Relaxed structures: Pnma CoB(001) on Fd-3m HfMo2(111)

3 cells of CoB(001) on 2 of HfMo2(111), with [100] along [10-1]; the film is strained by +4.4% and +1.2% in the plane and −1.7% along its normal. The learned potential PET-MAD placed the film on the substrate, for up to three pairs of terminations. DFT then relaxed up to 6 Å on each side of the interface, with the rest of the substrate held and the rest of the film rigid, and the same atoms of each slab alone.

The interface (36 B, 36 Co, 12 Hf and 24 Mo atoms), relaxed in r2SCAN+rVV10:
108
Lattice="5.3282 0 0 0 9.2288 0 0 0 35.84" pbc="T T F"
Mo 1.289 0.737 6.607
Mo 4.044 0.738 6.606
Mo 2.661 3.127 6.615
Mo 1.38 5.352 6.606
Mo 3.953 5.351 6.607
Mo 5.325 7.741 6.615
Hf 0 3.077 8.081
Hf 2.664 7.692 8.081
Mo 2.664 1.537 8.662
Mo 0 6.152 8.662
Hf 5.326 0 9.2
Hf 2.662 4.615 9.2
Mo 1.331 2.306 10.8
Mo 3.998 2.306 10.8
Mo 5.327 4.61 10.798
Mo 1.334 6.921 10.8
Mo 3.996 6.92 10.8
Mo 2.663 9.224 10.798
Hf 0 0 12.417
Hf 2.664 4.614 12.417
Mo 2.664 7.671 12.947
Mo -0.001 3.083 12.957
Hf 2.678 1.534 13.51
Hf 5.312 6.151 13.547
Mo 0.022 1.493 15.144
Mo 1.338 3.839 15.113
Mo 4.01 3.837 15.122
Mo 2.628 6.157 15.132
Mo 1.278 8.486 15.11
Mo 4.002 8.47 15.132
Hf 2.742 1.539 16.752
Hf 5.202 6.153 17.033
Mo 2.677 4.606 17.332
Hf 2.491 7.76 17.491
Mo 5.251 0.02 17.622
Hf 0.145 3.056 17.634
B 4.273 1.542 19.038
B 4.355 7.71 19.05
Co 2.848 2.957 19.078
B 4.301 4.616 19.062
Co 2.771 0.272 19.15
Co 2.979 6.135 19.189
Co 0.916 4.653 19.817
B 4.695 0.019 19.928
Co 0.8 1.577 19.93
B 4.79 6.164 19.93
Co 0.908 7.658 19.856
B 4.687 3.094 20
B 1.975 0.033 20.945
B 2.002 3.08 20.915
B 2.012 6.176 20.921
Co 3.523 7.759 20.947
Co 3.576 1.59 21.023
Co 3.525 4.58 20.982
Co 0.129 0.006 21.85
B 1.651 4.635 21.843
Co 0.142 6.166 21.841
B 1.646 7.709 21.842
B 1.653 1.568 21.855
Co 0.155 3.124 21.86
Co 2.792 0.027 22.836
B 4.343 1.562 22.843
Co 2.778 3.098 22.844
B 4.33 4.634 22.826
Co 2.797 6.178 22.822
B 4.325 7.713 22.814
B 4.662 0.02 23.763
Co 0.875 1.564 23.759
B 4.662 3.096 23.763
Co 0.875 4.64 23.759
B 4.662 6.173 23.763
Co 0.875 7.717 23.759
B 1.999 0.019 24.725
Co 3.538 1.563 24.728
B 1.999 3.096 24.725
Co 3.538 4.64 24.728
B 1.999 6.172 24.725
Co 3.538 7.716 24.728
Co 0.128 0.023 25.62
Co 0.128 3.099 25.62
Co 0.128 6.176 25.62
B 1.659 1.559 25.652
B 1.659 4.635 25.652
B 1.659 7.712 25.652
Co 2.818 0.022 26.636
B 4.286 1.562 26.607
Co 2.818 3.098 26.636
B 4.286 4.638 26.607
Co 2.818 6.174 26.636
B 4.286 7.714 26.607
Co 0.798 1.56 27.46
Co 0.798 4.637 27.46
Co 0.798 7.713 27.46
B 4.718 0.023 27.559
B 4.718 3.099 27.559
B 4.718 6.175 27.559
Co 3.579 1.559 28.519
Co 3.579 4.635 28.519
Co 3.579 7.712 28.519
B 2.238 0.022 28.714
B 2.238 3.098 28.714
B 2.238 6.175 28.714
Co 0.374 0.021 29.318
B 1.647 1.56 29.284
Co 0.374 3.098 29.318
B 1.647 4.636 29.284
Co 0.374 6.174 29.318
B 1.647 7.713 29.284

The strained slab of Pnma CoB(001) alone (36 B and 36 Co atoms), relaxed in r2SCAN+rVV10:
72
Lattice="5.3282 0 0 0 9.2288 0 0 0 24" pbc="T T F"
Co 3.116 0.023 6.937
Co 3.116 3.099 6.937
Co 3.116 6.175 6.937
B 4.412 1.561 6.956
B 4.412 4.637 6.956
B 4.412 7.713 6.956
B 5.018 0.023 7.452
B 5.018 3.099 7.452
B 5.018 6.175 7.452
Co 1.01 1.561 7.681
Co 1.01 4.637 7.681
Co 1.01 7.713 7.681
B 2.077 0.023 8.68
B 2.077 3.099 8.68
B 2.077 6.176 8.68
Co 3.436 1.561 8.768
Co 3.436 4.637 8.768
Co 3.436 7.713 8.768
Co 0.154 0.023 9.577
B 1.608 1.561 9.638
Co 0.154 3.099 9.577
B 1.608 4.638 9.638
Co 0.154 6.176 9.577
B 1.608 7.714 9.638
Co 2.805 0.023 10.609
B 4.331 1.559 10.577
Co 2.805 3.099 10.609
B 4.331 4.636 10.577
Co 2.805 6.176 10.609
B 4.331 7.712 10.577
B 4.665 0.02 11.52
Co 0.878 1.564 11.516
B 4.665 3.096 11.52
Co 0.878 4.64 11.516
B 4.665 6.172 11.52
Co 0.878 7.716 11.516
B 2.001 0.019 12.482
Co 3.541 1.563 12.485
B 2.001 3.095 12.482
Co 3.541 4.639 12.485
B 2.001 6.171 12.482
Co 3.541 7.715 12.485
Co 0.131 0.023 13.377
B 1.662 1.558 13.408
Co 0.131 3.099 13.377
B 1.662 4.635 13.408
Co 0.131 6.175 13.377
B 1.662 7.711 13.408
Co 2.821 0.021 14.393
B 4.289 1.561 14.363
Co 2.821 3.097 14.393
B 4.289 4.638 14.363
Co 2.821 6.174 14.393
B 4.289 7.714 14.363
Co 0.801 1.56 15.217
Co 0.801 4.636 15.217
Co 0.801 7.712 15.217
B 4.721 0.022 15.316
B 4.721 3.099 15.316
B 4.721 6.175 15.316
Co 3.582 1.558 16.276
Co 3.582 4.635 16.276
Co 3.582 7.711 16.276
B 2.241 0.021 16.471
B 2.241 3.098 16.471
B 2.241 6.174 16.471
B 1.65 1.56 17.041
B 1.65 4.636 17.041
B 1.65 7.712 17.041
Co 0.376 0.021 17.075
Co 0.376 3.097 17.075
Co 0.376 6.173 17.075

The interface (36 B, 36 Co, 12 Hf and 24 Mo atoms), relaxed in r2SCAN+rVV10:
108
Lattice="5.3282 0 0 0 9.2288 0 0 0 38.4" pbc="T T F"
Hf 2.669 1.548 7.693
Hf 0.005 6.162 7.693
Mo 0.009 0.002 8.108
Mo 2.673 4.616 8.108
Hf 0.009 3.083 8.625
Hf 2.673 7.697 8.625
Mo 1.337 0.77 10.225
Mo 4.001 0.77 10.228
Mo 2.668 3.074 10.227
Mo 1.337 5.385 10.228
Mo 4.001 5.384 10.225
Mo 0.004 7.688 10.227
Hf 0.003 3.079 11.854
Hf 2.667 7.694 11.854
Mo 2.664 1.537 12.377
Mo 0 6.151 12.377
Hf 0 0 12.919
Hf 2.664 4.614 12.919
Mo 5.324 4.596 14.533
Mo 1.327 6.947 14.513
Mo 3.984 6.942 14.522
Mo 2.663 0.017 14.583
Mo 1.335 2.302 14.567
Mo 3.993 2.306 14.587
Hf 2.668 4.613 16.144
Hf 5.315 0.022 16.224
Mo 5.29 3.071 16.795
Mo 2.665 7.723 16.752
Hf 5.311 6.155 17.009
Hf 2.696 1.573 17.292
Mo 2.239 6.133 18.666
Mo 1.356 3.602 18.809
Mo 1.341 8.84 18.794
Mo 4.383 7.878 19.032
Mo 4.332 4.54 19.052
Mo 4.934 1.578 19.192
B 3.474 0.08 20.42
Co 2.071 1.584 20.396
B 3.491 3.063 20.44
B 3.605 6.193 20.561
Co 2.178 7.674 20.644
Co 2.184 4.677 20.686
B 3.959 1.567 21.345
Co 0.146 3.169 21.297
Co 0.146 9.204 21.317
B 4.015 4.634 21.429
Co 0.169 6.169 21.351
B 4.011 7.739 21.412
B 1.28 1.57 22.301
Co 2.821 0.065 22.384
Co 2.826 3.06 22.398
B 1.274 4.646 22.41
B 1.277 7.714 22.389
Co 2.838 6.192 22.471
B 0.93 0.044 23.265
Co 4.756 1.57 23.267
B 0.931 3.09 23.271
Co 4.748 4.634 23.307
B 0.939 6.186 23.313
Co 4.751 7.728 23.301
B 3.612 0.036 24.257
Co 2.064 1.563 24.263
B 3.613 3.092 24.261
Co 2.077 4.621 24.281
B 3.62 6.182 24.282
Co 2.071 7.747 24.28
Co 0.157 0.032 25.199
B 3.944 1.564 25.203
Co 0.157 3.108 25.199
B 3.944 4.64 25.203
Co 0.157 6.184 25.199
B 3.944 7.716 25.203
Co 2.82 0.031 26.168
B 1.281 1.563 26.165
Co 2.82 3.107 26.168
B 1.281 4.64 26.165
Co 2.82 6.183 26.168
B 1.281 7.716 26.165
B 0.942 0.026 27.092
Co 4.739 1.567 27.06
B 0.942 3.103 27.092
Co 4.739 4.643 27.06
B 0.942 6.179 27.092
Co 4.739 7.719 27.06
B 3.568 0.029 28.047
B 3.568 3.106 28.047
B 3.568 6.182 28.047
Co 2.101 1.565 28.076
Co 2.101 4.642 28.076
Co 2.101 7.718 28.076
Co 0.081 0.028 28.9
Co 0.081 3.104 28.9
Co 0.081 6.18 28.9
B 4 1.567 28.999
B 4 4.643 28.999
B 4 7.719 28.999
Co 2.862 0.026 29.959
Co 2.862 3.103 29.959
Co 2.862 6.179 29.959
B 1.52 1.566 30.154
B 1.52 4.642 30.154
B 1.52 7.718 30.154
B 0.93 0.028 30.724
B 0.93 3.104 30.724
B 0.93 6.18 30.724
Co 4.984 1.565 30.758
Co 4.984 4.641 30.758
Co 4.984 7.718 30.758

The interface (36 B, 36 Co, 12 Hf and 24 Mo atoms), relaxed in r2SCAN+rVV10:
108
Lattice="5.3282 0 0 0 9.2288 0 0 0 38.4" pbc="T T F"
Mo 5.328 0.01 7.555
Mo 2.663 4.624 7.555
Hf 0.005 3.092 8.015
Hf 2.669 7.706 8.015
Mo 1.351 0.783 9.482
Mo 3.988 0.783 9.485
Mo 2.669 3.063 9.482
Mo 1.324 5.397 9.485
Mo 4.016 5.397 9.482
Mo 0.005 7.678 9.482
Hf 0.003 3.08 11.125
Hf 2.667 7.695 11.125
Mo 2.667 1.539 11.646
Mo 0.003 6.153 11.646
Hf 0.001 0.003 12.208
Hf 2.665 4.617 12.208
Mo 2.664 0 13.821
Mo 1.332 2.307 13.821
Mo 3.996 2.307 13.821
Mo 0 4.614 13.821
Mo 1.332 6.922 13.821
Mo 3.996 6.922 13.821
Hf 5.312 0.034 15.422
Hf 2.665 4.586 15.479
Mo 2.669 7.668 15.923
Mo 0.037 3.067 16.04
Hf 5.319 6.103 16.451
Hf 2.674 1.588 16.59
Mo 1.209 8.493 17.912
Mo 4.06 3.822 18.147
Mo 3.912 8.507 18.088
Mo 0.09 1.523 18.33
Mo 2.643 6.158 18.3
Mo 1.45 3.888 18.351
Hf 5.321 6.229 19.418
Hf 2.963 1.639 20.015
B 5.261 3.073 20.041
Co 1.761 8.682 20.048
B 5.092 8.893 19.993
Co 3.489 4.489 20.532
B 2.018 5.946 20.558
Co 3.569 7.464 20.65
Co 0.384 1.314 21.227
Co 0.639 4.455 21.413
B 4.415 2.931 21.592
Co 0.587 7.451 21.645
B 4.347 9.049 21.614
B 4.485 5.944 21.669
B 4.01 1.372 22.438
Co 2.523 2.859 22.446
Co 2.462 9.081 22.437
B 4.115 4.423 22.521
Co 2.581 5.967 22.473
B 4.109 7.516 22.581
B 1.413 1.361 23.38
Co 5.262 2.873 23.426
B 1.442 4.418 23.398
B 1.444 7.503 23.448
Co 5.237 9.108 23.447
Co 5.254 5.939 23.496
Co 3.293 1.358 24.358
B 1.782 2.889 24.365
Co 3.313 4.412 24.368
B 1.795 5.957 24.378
Co 3.305 7.526 24.376
B 1.774 9.062 24.375
Co 0.659 1.363 25.333
B 4.448 2.895 25.331
Co 0.659 4.439 25.333
B 4.448 5.971 25.331
Co 0.659 7.515 25.333
B 4.448 9.048 25.331
B 4.109 1.357 26.275
Co 2.57 2.89 26.27
B 4.109 4.433 26.275
Co 2.57 5.966 26.27
B 4.109 7.509 26.275
Co 2.57 9.042 26.27
B 1.445 1.356 27.22
Co 5.223 2.895 27.23
B 1.445 4.432 27.22
Co 5.223 5.971 27.23
B 1.445 7.508 27.22
Co 5.223 9.047 27.23
Co 3.323 1.355 28.159
B 1.785 2.893 28.16
Co 3.323 4.431 28.159
B 1.785 5.969 28.16
Co 3.323 7.508 28.159
B 1.785 9.046 28.16
Co 0.624 1.355 29.058
Co 0.624 4.431 29.058
Co 0.624 7.507 29.058
B 4.414 2.894 29.161
B 4.414 5.97 29.161
B 4.414 9.046 29.161
B 4.096 1.355 30.096
Co 2.54 2.896 30.118
B 4.096 4.431 30.096
Co 2.54 5.973 30.118
B 4.096 7.508 30.096
Co 2.54 9.049 30.118
B 1.447 1.355 30.837
B 1.447 4.431 30.837
B 1.447 7.507 30.837
Co 0.09 2.89 30.887
Co 0.09 5.967 30.887
Co 0.09 9.043 30.887

The strained slab of Pnma CoB(001) alone (36 B and 36 Co atoms), relaxed in r2SCAN+rVV10:
72
Lattice="5.3282 0 0 0 9.2288 0 0 0 24" pbc="T T F"
Co 3.169 1.363 6.909
Co 3.169 4.44 6.909
Co 3.169 7.516 6.909
B 1.78 2.902 6.97
B 1.78 5.978 6.97
B 1.78 9.055 6.97
Co 0.733 1.364 7.692
B 4.48 2.902 7.676
Co 0.733 4.441 7.692
B 4.48 5.979 7.676
Co 0.733 7.517 7.692
B 4.48 9.055 7.676
B 4.165 1.364 8.638
B 4.165 4.44 8.638
B 4.165 7.517 8.638
Co 2.615 2.901 8.745
Co 2.615 5.978 8.745
Co 2.615 9.054 8.745
B 1.451 1.364 9.633
Co 5.237 2.903 9.611
B 1.451 4.441 9.633
Co 5.237 5.98 9.611
B 1.451 7.517 9.633
Co 5.237 9.056 9.611
Co 3.339 1.362 10.582
B 1.782 2.902 10.587
Co 3.339 4.438 10.582
B 1.782 5.979 10.587
Co 3.339 7.514 10.582
B 1.782 9.055 10.587
Co 0.663 1.369 11.53
B 4.452 2.901 11.527
Co 0.663 4.445 11.53
B 4.452 5.977 11.527
Co 0.663 7.521 11.53
B 4.452 9.053 11.527
B 4.113 1.363 12.472
Co 2.574 2.895 12.467
B 4.113 4.439 12.472
Co 2.574 5.972 12.467
B 4.113 7.515 12.472
Co 2.574 9.048 12.467
B 1.449 1.361 13.417
Co 5.226 2.901 13.427
B 1.449 4.438 13.417
Co 5.226 5.977 13.427
B 1.449 7.514 13.417
Co 5.226 9.053 13.427
Co 3.326 1.361 14.356
B 1.788 2.899 14.357
Co 3.326 4.437 14.356
B 1.788 5.975 14.357
Co 3.326 7.513 14.356
B 1.788 9.051 14.357
Co 0.627 1.36 15.255
Co 0.627 4.436 15.255
Co 0.627 7.513 15.255
B 4.417 2.9 15.358
B 4.417 5.976 15.358
B 4.417 9.052 15.358
B 4.099 1.361 16.293
Co 2.543 2.902 16.315
B 4.099 4.437 16.293
Co 2.543 5.978 16.315
B 4.099 7.513 16.293
Co 2.543 9.055 16.315
B 1.45 1.36 17.034
B 1.45 4.437 17.034
B 1.45 7.513 17.034
Co 0.093 2.896 17.084
Co 0.093 5.973 17.084
Co 0.093 9.049 17.084
